Relaxed crystal structures

AgBi2VO6 (P21), relaxed in r2SCAN:
{"group": "P2_1", "cell": {"a": 7.029, "b": 5.642, "c": 7.977, "beta": 108.96}, "sites": [["Bi", "2a", 0.8795, 0.25, 0.0725], ["Bi", "2a", 0.2006, 0.7311, 0.3962], ["Ag", "2a", 0.5784, 0.7339, 0.809], ["V", "2a", 0.3328, 0.2134, 0.701], ["O", "2a", 0.1215, 0.9826, 0.1595], ["O", "2a", 0.8513, -0.0013, 0.8354], ["O", "2a", 0.2796, 0.5123, 0.6827], ["O", "2a", 0.4678, 0.1319, 0.5641], ["O", "2a", 0.1097, 0.0535, 0.6328], ["O", "2a", 0.4639, 0.1416, 0.9112]]}

NaBi2VO6 (P21), relaxed in r2SCAN:
{"group": "P2_1", "cell": {"a": 7.113, "b": 5.596, "c": 7.839, "beta": 106.86}, "sites": [["Bi", "2a", 0.8886, 0.2761, 0.079], ["Bi", "2a", 0.2069, 0.75, 0.397], ["Na", "2a", 0.5883, 0.7654, 0.8142], ["V", "2a", 0.3194, 0.2175, 0.699], ["O", "2a", 0.1312, 1.0036, 0.1621], ["O", "2a", 0.8576, 0.0209, 0.8428], ["O", "2a", 0.3063, 0.5216, 0.6892], ["O", "2a", 0.4734, 0.1029, 0.585], ["O", "2a", 0.091, 0.0857, 0.6011], ["O", "2a", 0.3984, 0.1152, 0.9089]]}

AgBi2VO6 (Cm), relaxed in r2SCAN:
{"group": "Cm", "cell": {"a": 11.815, "b": 9.121, "c": 5.622, "beta": 91.04}, "sites": [["Bi", "2a", 0.095, 0, 0.25], ["Bi", "2a", 0.899, 0, 0.7334], ["Bi", "4b", 0.0935, 0.2976, 0.7304], ["Ag", "4b", 0.891, 0.3144, 0.2193], ["V", "2a", 0.6905, 0, 0.1748], ["V", "2a", 0.2995, 0, 0.7162], ["O", "4b", 0.0178, 0.1469, 0.9745], ["O", "4b", -0.0128, 0.1517, 0.4847], ["O", "2a", 0.7161, 0, 0.4784], ["O", "2a", 0.2904, 0, 1.0177], ["O", "2a", 0.551, 0, 0.1039], ["O", "2a", 0.4353, 0, 0.6262], ["O", "4b", 0.2444, 0.3483, 0.0312], ["O", "4b", 0.7295, 0.3484, 0.5971]]}

AgBi2VO6 (Cc), relaxed in r2SCAN:
{"group": "Cc", "cell": {"a": 9.089, "b": 11.911, "c": 5.699, "beta": 92.42}, "sites": [["Bi", "4a", 0.985, 0.0928, 0.25], ["Bi", "4a", 0.3077, 0.1019, 0.7821], ["Ag", "4a", 0.6863, 0.0984, 0.6943], ["V", "4a", 0.5017, 0.1944, 0.2279], ["O", "4a", 0.1627, 0.012, 1.0346], ["O", "4a", 0.8632, 0.0256, 0.9532], ["O", "4a", 0.4835, 0.2005, 0.5271], ["O", "4a", 0.5081, 0.0595, 0.1351], ["O", "4a", 0.3511, 0.2468, 0.0702], ["O", "4a", 0.6533, 0.271, 0.1448]]}
